Relaxed structures from a DFT study of these cases:
- Ag in place of one Mo atom in the top plane of the Mo(110) surface
- Ag in place of one Mo atom 2.1 Å below the Mo(110) surface
- Ag in place of one Mo atom 4.4 Å below the Mo(110) surface

They can include metastable forms, forms that only their symmetry keeps from distorting, and reference structures, such as a clean host or a free molecule. Many lattices were held, and may come from another functional. Learned potentials proposed many of the starting structures, and made any amorphous part.

A slab (48 Mo atoms), relaxed in rev-vdW-DF2 with the first 16 atoms held:
48
Lattice="7.7127 0 0 -2.5709 7.2716 0 0 0 24.6" pbc="T T F"
Mo 0 0 5.5
Mo 2.571 0.909 5.5
Mo 5.142 1.818 5.5
Mo 0 2.727 5.5
Mo 2.571 3.636 5.5
Mo 5.142 4.545 5.5
Mo 0 5.454 5.5
Mo 2.571 6.363 5.5
Mo 3.856 0 7.727
Mo 6.427 0.909 7.727
Mo 1.286 1.818 7.727
Mo 3.856 2.727 7.727
Mo -1.286 3.636 7.727
Mo 1.286 4.545 7.727
Mo 3.856 5.454 7.727
Mo -1.286 6.363 7.727
Mo 0 0.001 9.956
Mo 2.571 0.91 9.956
Mo 5.142 1.819 9.956
Mo 0 2.727 9.956
Mo 2.571 3.636 9.956
Mo 5.141 4.545 9.956
Mo 0 5.454 9.956
Mo 2.571 6.363 9.956
Mo 3.857 0 12.184
Mo 6.428 0.909 12.184
Mo 1.286 1.818 12.184
Mo 3.857 2.727 12.184
Mo -1.285 3.636 12.184
Mo 1.286 4.545 12.184
Mo 3.857 5.454 12.184
Mo -1.285 6.363 12.184
Mo -0.001 0.001 14.423
Mo 2.57 0.91 14.423
Mo 5.141 1.819 14.423
Mo -0.001 2.728 14.423
Mo 2.57 3.637 14.423
Mo 5.141 4.546 14.423
Mo -0.001 5.455 14.423
Mo 2.57 6.364 14.423
Mo 3.856 0.001 16.549
Mo 6.427 0.91 16.549
Mo 1.285 1.819 16.549
Mo 3.856 2.728 16.549
Mo -1.286 3.637 16.549
Mo 1.285 4.546 16.549
Mo 3.856 5.454 16.549
Mo -1.286 6.364 16.549

A slab (1 Ag and 47 Mo atoms), relaxed in rev-vdW-DF2 with the first 16 atoms held:
48
Lattice="7.7127 0 0 -2.5709 7.2716 0 0 0 24.6" pbc="T T F"
Mo 0 0 5.5
Mo 2.571 0.909 5.5
Mo 5.142 1.818 5.5
Mo 0 2.727 5.5
Mo 2.571 3.636 5.5
Mo 5.142 4.545 5.5
Mo 0 5.454 5.5
Mo 2.571 6.363 5.5
Mo 3.856 0 7.727
Mo 6.427 0.909 7.727
Mo 1.286 1.818 7.727
Mo 3.856 2.727 7.727
Mo -1.286 3.636 7.727
Mo 1.286 4.545 7.727
Mo 3.856 5.454 7.727
Mo -1.286 6.363 7.727
Mo 2.571 0.909 9.948
Mo 0.001 2.727 9.948
Mo 5.142 1.818 9.964
Mo 2.572 3.637 9.956
Mo 5.14 4.546 9.961
Mo 0 5.454 9.964
Mo 2.573 6.361 9.96
Mo -2.571 7.271 9.956
Mo 6.431 0.91 12.184
Mo 1.286 1.818 12.184
Mo 3.853 2.726 12.184
Mo 6.424 3.638 12.189
Mo 1.286 4.541 12.184
Mo 3.857 5.454 12.185
Mo -1.286 6.366 12.184
Mo 1.289 7.269 12.189
Mo 2.57 0.91 14.405
Mo 5.142 1.818 14.428
Mo 0.002 2.726 14.405
Mo 2.581 3.65 14.439
Mo 5.143 4.544 14.412
Mo 0 5.454 14.428
Mo 2.571 6.363 14.412
Mo 5.132 7.257 14.439
Mo 6.458 1.024 16.521
Mo 3.827 2.611 16.521
Mo 1.187 4.478 16.521
Mo -1.187 6.429 16.522
Mo 1.285 1.817 16.571
Mo 6.399 3.656 16.565
Mo 1.314 7.252 16.565
Ag 3.857 5.453 16.912

A slab (1 Ag and 47 Mo atoms), relaxed in rev-vdW-DF2 with the first 16 atoms held:
48
Lattice="7.7127 0 0 -2.5709 7.2716 0 0 0 24.6" pbc="T T F"
Mo 0 0 5.5
Mo 2.571 0.909 5.5
Mo 5.142 1.818 5.5
Mo 0 2.727 5.5
Mo 2.571 3.636 5.5
Mo 5.142 4.545 5.5
Mo 0 5.454 5.5
Mo 2.571 6.363 5.5
Mo 3.856 0 7.727
Mo 6.427 0.909 7.727
Mo 1.286 1.818 7.727
Mo 3.856 2.727 7.727
Mo -1.286 3.636 7.727
Mo 1.286 4.545 7.727
Mo 3.856 5.454 7.727
Mo -1.286 6.363 7.727
Mo -0.007 2.731 9.95
Mo 2.577 6.358 9.95
Mo 7.71 -0.001 9.955
Mo 2.571 0.909 9.952
Mo 5.144 1.818 9.955
Mo 2.571 3.638 9.955
Mo 5.142 4.545 9.976
Mo 0 5.451 9.955
Mo 1.258 1.837 12.143
Mo 1.312 7.252 12.143
Mo 6.427 0.909 12.182
Mo 3.847 2.714 12.205
Mo 6.423 3.639 12.182
Mo 1.285 4.545 12.182
Mo 3.861 5.45 12.182
Mo -1.277 6.375 12.205
Ag 2.571 0.909 14.407
Mo 5.184 1.848 14.448
Mo 0.036 2.701 14.438
Mo 2.586 3.685 14.448
Mo 5.142 4.545 14.419
Mo -0.015 5.404 14.448
Mo 2.535 6.388 14.438
Mo 5.1 7.241 14.448
Mo 3.841 2.705 16.493
Mo -1.27 6.384 16.493
Mo 6.427 0.909 16.573
Mo 1.184 1.889 16.647
Mo 6.409 3.648 16.602
Mo 1.286 4.545 16.573
Mo 3.874 5.441 16.603
Mo 1.387 7.2 16.647

A slab (1 Ag and 47 Mo atoms), relaxed in rev-vdW-DF2 with the first 16 atoms held:
48
Lattice="7.7127 0 0 -2.5709 7.2716 0 0 0 24.6" pbc="T T F"
Mo 0 0 5.5
Mo 2.571 0.909 5.5
Mo 5.142 1.818 5.5
Mo 0 2.727 5.5
Mo 2.571 3.636 5.5
Mo 5.142 4.545 5.5
Mo 0 5.454 5.5
Mo 2.571 6.363 5.5
Mo 3.856 0 7.727
Mo 6.427 0.909 7.727
Mo 1.286 1.818 7.727
Mo 3.856 2.727 7.727
Mo -1.286 3.636 7.727
Mo 1.286 4.545 7.727
Mo 3.856 5.454 7.727
Mo -1.286 6.363 7.727
Mo 2.537 0.933 9.914
Mo 2.604 6.339 9.915
Mo 0 0 9.961
Mo 5.129 1.8 9.984
Mo -0.008 2.733 9.951
Mo 2.571 3.636 9.961
Mo 5.15 4.539 9.951
Mo 0.013 5.472 9.984
Ag 3.856 0 12.181
Mo 6.478 0.939 12.192
Mo 1.315 1.797 12.187
Mo 3.868 2.785 12.192
Mo -1.285 3.636 12.184
Mo 1.274 4.486 12.192
Mo 3.827 5.474 12.187
Mo -1.337 6.332 12.192
Mo 0 0 14.441
Mo 5.132 1.804 14.406
Mo -0.005 2.73 14.447
Mo 2.571 3.636 14.441
Mo 5.147 4.541 14.447
Mo 0.01 5.467 14.406
Mo 2.542 0.929 14.479
Mo 2.599 6.342 14.479
Mo -1.286 3.636 16.536
Mo 3.855 0 16.572
Mo 6.423 0.904 16.557
Mo 1.29 1.815 16.586
Mo 3.852 2.723 16.557
Mo 1.288 4.551 16.557
Mo 3.85 5.458 16.587
Mo -1.283 6.368 16.558
